Relaxed surfaces of LaCo2As2 (I4/mmm)

Miller indices refer to the conventional cell with roughly a = 4.0 Å, c = 10.4 Å. A slab's termination, or an adsorbate's site, needn't be the most stable one. Unless it was free, the lattice is the bulk crystal's, which may come from another functional.

A (001) slab with C added as an adsorbate (As16CCo16La8, net moment 13.1 μB), relaxed in RPBE with the first 26 atoms held:
41
Lattice="8.1779 0 0 0 8.1779 0 0 0 26.3498" pbc="T T F"
La 0 0 7.036
La 4.089 0 7.036
As 2.044 2.085 7.975
As 6.133 2.085 7.975
As 2.044 6.093 7.975
As 6.133 6.093 7.975
Co 2.044 0 9.234
Co 6.133 0 9.234
Co 0 2.063 9.218
Co 4.089 2.063 9.218
Co 2.044 4.089 9.245
Co 6.133 4.089 9.245
Co 0 6.114 9.218
Co 4.089 6.114 9.218
As 0 0 10.402
As 4.089 0 10.402
As 0 4.089 10.426
As 4.089 4.089 10.426
La 2.044 2.036 11.925
La 6.133 2.036 11.925
La 2.044 6.142 11.925
La 6.133 6.142 11.925
As 0 0 13.448
As 4.089 0 13.448
As 0 4.089 13.424
As 4.089 4.089 13.424
Co 0.019 2.051 14.648
Co 4.133 2.058 14.63
Co 6.143 4.034 14.615
Co 0.133 6.131 14.597
Co 2.045 8.063 14.576
Co 6.135 8.137 14.616
Co 2.013 4.277 14.775
Co 3.928 6.121 14.761
C 1.958 6.255 15.243
As 6.163 6.057 15.83
As 2.067 2.047 15.851
As 6.18 2.008 15.909
La 0.162 7.981 16.771
La 4.074 8.155 16.838
As 2.691 5.394 16.862

A (001) slab with CH3 added as an adsorbate (As16CCo16H3La8, net moment 12.4 μB), relaxed in RPBE with the first 26 atoms held:
44
Lattice="8.1779 0 0 0 8.1779 0 0 0 26.3498" pbc="T T F"
La 0 0 7.036
La 4.089 0 7.036
As 2.044 2.085 7.975
As 6.133 2.085 7.975
As 2.044 6.093 7.975
As 6.133 6.093 7.975
Co 2.044 0 9.234
Co 6.133 0 9.234
Co 0 2.063 9.218
Co 4.089 2.063 9.218
Co 2.044 4.089 9.245
Co 6.133 4.089 9.245
Co 0 6.114 9.218
Co 4.089 6.114 9.218
As 0 0 10.402
As 4.089 0 10.402
As 0 4.089 10.426
As 4.089 4.089 10.426
La 2.044 2.036 11.925
La 6.133 2.036 11.925
La 2.044 6.142 11.925
La 6.133 6.142 11.925
As 0 0 13.448
As 4.089 0 13.448
As 0 4.089 13.424
As 4.089 4.089 13.424
Co 2.044 0 14.594
Co 6.134 0 14.583
Co 4.111 2.061 14.62
Co 8.154 2.062 14.619
Co 2.044 4.089 14.564
Co 6.133 4.089 14.64
Co 4.111 6.117 14.621
Co 8.155 6.116 14.619
As 2.043 2.092 15.792
As 2.043 6.086 15.793
As 6.133 2.025 15.888
As 6.133 6.153 15.888
La 0.14 0 16.971
La 3.946 0 16.966
C 1.978 0.007 19.007
H 1.446 0.904 19.394
H 1.434 7.299 19.403
H 2.918 0.003 19.603
